Relaxed surfaces of GaVO4 (C2/m)

Miller indices refer to the conventional cell with roughly a = 9.8 Å, b = 8.8 Å, c = 6.8 Å, beta = 107.4°. A slab's termination, or an adsorbate's site, needn't be the most stable one. Unless it was free, the lattice is the bulk crystal's, which may come from another functional.

A (110) slab (8 Ga, 32 O and 8 V atoms), relaxed in r2SCAN+U with the first 20 atoms held:
48
Lattice="6.6125 0 0 -1.5378 6.6174 0 0 0 26.0467" pbc="T T F"
V 0.605 5.575 11.272
V 4.366 2.965 11.42
O 5.587 1.691 11.731
Ga 0.939 2.1 11.709
O 2.875 2.286 11.677
O 0.491 3.949 11.726
O 2.099 6.162 11.705
Ga 3.986 6.364 11.842
O 0.958 0.084 12.123
O 4.277 4.502 12.336
O 0.798 2.115 13.711
O 4.116 6.534 13.924
Ga 1.088 0.253 14.205
O 2.976 0.456 14.342
O 4.584 2.668 14.321
Ga 4.135 4.518 14.338
O -0.512 4.926 14.316
O 2.2 4.331 14.37
V 0.708 3.652 14.627
V 4.469 1.042 14.774
O 1.421 0.706 7.357
O 0.167 3.522 7.608
O 4.869 5.118 7.559
O 5.238 1.313 7.768
O 2.948 2.908 7.782
Ga 0.203 5.492 7.824
O 2.116 5.681 7.763
Ga 4.843 3.172 7.983
V 1.429 2.239 8.112
V 3.618 6.288 8.241
O 1.134 2.019 9.749
O 0.239 5.703 9.668
O 4.636 3.378 9.842
O 3.917 6.205 9.89
O 1.158 0.412 16.157
O 0.439 3.239 16.205
O 3.94 4.598 16.298
O 4.836 0.914 16.378
V 1.457 0.329 17.806
V 3.646 4.378 17.935
Ga 0.231 3.445 18.063
Ga 4.872 1.126 18.223
O 2.958 0.936 18.283
O 2.127 3.71 18.265
O -0.164 5.304 18.279
O 4.907 3.095 18.438
O 0.206 1.499 18.488
O 3.654 5.911 18.689

A (010) slab (12 Ga, 48 O and 12 V atoms), relaxed in r2SCAN+U:
72
Lattice="6.7937 0 0 2.9935 9.3591 0 0 0 29.5372" pbc="T T F"
O 4.975 0.06 7.261
O 4.812 9.299 7.261
Ga 0 0 7.818
V 3.397 0 8.093
O 6.873 1.442 8.943
O 2.914 7.917 8.943
O 3.308 1.396 9.052
O 6.479 7.964 9.052
V 6.743 2.262 10.395
O 5.177 2.978 10.429
O 1.422 3.288 10.448
O 8.365 6.071 10.448
O 4.61 6.381 10.429
V 3.044 7.098 10.395
Ga 3.294 2.632 10.499
Ga 6.493 6.727 10.499
O 6.914 1.287 11.729
O 3.353 4.246 11.658
O 6.434 5.113 11.658
O 2.874 8.072 11.729
O 3.013 1.297 11.766
O 6.774 8.062 11.766
Ga 1.497 4.68 11.917
V 4.894 4.68 12.47
V 3.397 0 12.718
Ga 0 0 13.128
O 4.954 0.471 13.441
O 1.311 3.409 13.371
O 5.207 3.357 13.431
O 8.477 5.95 13.371
O 4.58 6.002 13.431
O 4.834 8.888 13.441
O 6.954 1.334 14.769
O 3.086 1.815 14.769
Ga 4.999 1.968 14.769
V 1.532 2.547 14.769
V 8.255 6.812 14.769
Ga 4.788 7.391 14.769
O 6.701 7.544 14.769
O 2.833 8.025 14.769
O 4.954 0.471 16.096
O 5.207 3.357 16.106
O 4.58 6.002 16.106
O 4.834 8.888 16.096
O 1.311 3.409 16.166
O 8.477 5.95 16.166
Ga 0 0 16.409
V 3.397 0 16.82
V 4.894 4.68 17.067
Ga 1.497 4.68 17.62
O 3.013 1.297 17.771
O 6.914 1.287 17.808
O 2.874 8.072 17.808
O 6.774 8.062 17.771
O 3.353 4.246 17.88
O 6.434 5.113 17.88
Ga 3.294 2.632 19.038
Ga 6.493 6.727 19.038
V 6.743 2.262 19.142
O 5.177 2.978 19.108
O 1.422 3.288 19.089
O 8.365 6.071 19.089
O 4.61 6.381 19.108
V 3.044 7.098 19.142
O 3.308 1.396 20.485
O 6.479 7.964 20.485
O 6.873 1.442 20.594
O 2.914 7.917 20.594
V 3.397 0 21.444
Ga 0 0 21.719
O 4.975 0.06 22.277
O 4.812 9.299 22.277
